Relaxed structures: P4/nmm PrOI(001) on Pm-3m SrTiO3(100)

1 cell of PrOI(001) on 1 of SrTiO3(100), with [010] along [010]; the film is strained by −4.9% and −4.9% in the plane and +10.1% along its normal. The learned potential PET-MAD placed the film on the substrate, for up to three pairs of terminations. DFT then relaxed up to 6 Å on each side of the interface, with the rest of the substrate held and the rest of the film rigid, and the same atoms of each slab alone.

The interface (4 I, 19 O, 4 Pr, 5 Sr and 5 Ti atoms), relaxed in r2SCAN+rVV10:
37
Lattice="3.902 0 0 0 3.902 0 0 0 51.2" pbc="T T F"
O 1.989 0.034 6.878
O 0.046 1.979 6.884
Ti 1.89 1.905 6.972
Sr 3.867 3.886 8.712
O 1.97 1.957 8.813
O 1.979 0.001 10.764
Ti 1.908 1.948 10.78
O 0.022 1.952 10.763
Sr 0 0 12.702
O 1.951 1.951 12.702
O 1.951 0 14.653
O 0 1.951 14.653
Ti 1.951 1.951 14.653
Sr 0 0 16.604
O 1.951 1.951 16.604
O 1.951 0 18.555
O 0 1.951 18.555
Ti 1.951 1.951 18.555
Sr 3.901 0 20.455
O 1.951 1.951 20.498
O 1.952 0 22.458
O 0.001 1.952 22.46
Ti 1.95 1.952 22.501
Sr 0 0.001 24.2
O 1.951 1.951 24.409
I 2.01 0.011 27.504
Pr 0.06 1.962 29.48
O 0.06 0.011 30.747
O 2.011 1.962 30.749
Pr 2.011 0.011 32.015
I 0.061 1.962 34
I 2.011 0.011 37.652
Pr 0.06 1.962 39.64
O 0.059 0.011 40.938
O 2.01 1.962 40.934
Pr 2.006 0.01 42.232
I 0.057 1.963 44.241

The strained slab of P4/nmm PrOI(001) alone (4 I, 4 O and 4 Pr atoms), relaxed in r2SCAN+rVV10:
12
Lattice="3.902 0 0 0 3.902 0 0 0 30.24" pbc="T T F"
I 2.011 0.013 6.797
Pr 0.059 1.964 8.773
O 0.059 0.013 10.041
O 2.01 1.964 10.041
Pr 2.01 0.013 11.308
I 0.06 1.964 13.294
I 2.01 0.013 16.945
Pr 0.059 1.964 18.933
O 0.059 0.013 20.231
O 2.009 1.964 20.227
Pr 2.005 0.012 21.525
I 0.057 1.965 23.535

The interface (4 I, 19 O, 4 Pr, 5 Sr and 5 Ti atoms), relaxed in r2SCAN+rVV10:
37
Lattice="3.902 0 0 0 3.902 0 0 0 50.4" pbc="T T F"
O 1.948 1.948 6.523
Sr 0.004 0.002 6.731
Ti 1.952 1.952 8.423
O 3.901 1.949 8.469
O 1.95 3.9 8.468
O 1.95 1.949 10.434
Sr 0.002 0.001 10.477
O 1.951 0 12.369
O 0 1.951 12.369
Ti 1.951 1.951 12.369
Sr 0 0 14.32
O 1.951 1.951 14.32
O 1.951 0 16.271
O 0 1.951 16.271
Ti 1.951 1.951 16.271
Sr 0 0 18.222
O 1.951 1.951 18.222
O 0.004 1.943 20.163
Ti 1.94 1.97 20.151
O 1.955 3.894 20.163
O 1.964 1.937 22.119
Sr 3.88 0.024 22.219
O 0.037 1.922 24.039
Ti 1.895 2.009 23.967
O 1.979 3.864 24.04
I 2.023 1.881 27.145
Pr 0.071 3.833 29.09
O 0.07 1.882 30.358
O 2.021 3.833 30.358
Pr 2.021 1.883 31.625
I 0.071 3.834 33.611
I 2.021 1.882 37.262
Pr 0.07 3.833 39.25
O 0.069 1.882 40.548
O 2.02 3.834 40.544
Pr 2.016 1.881 41.842
I 0.068 3.835 43.851
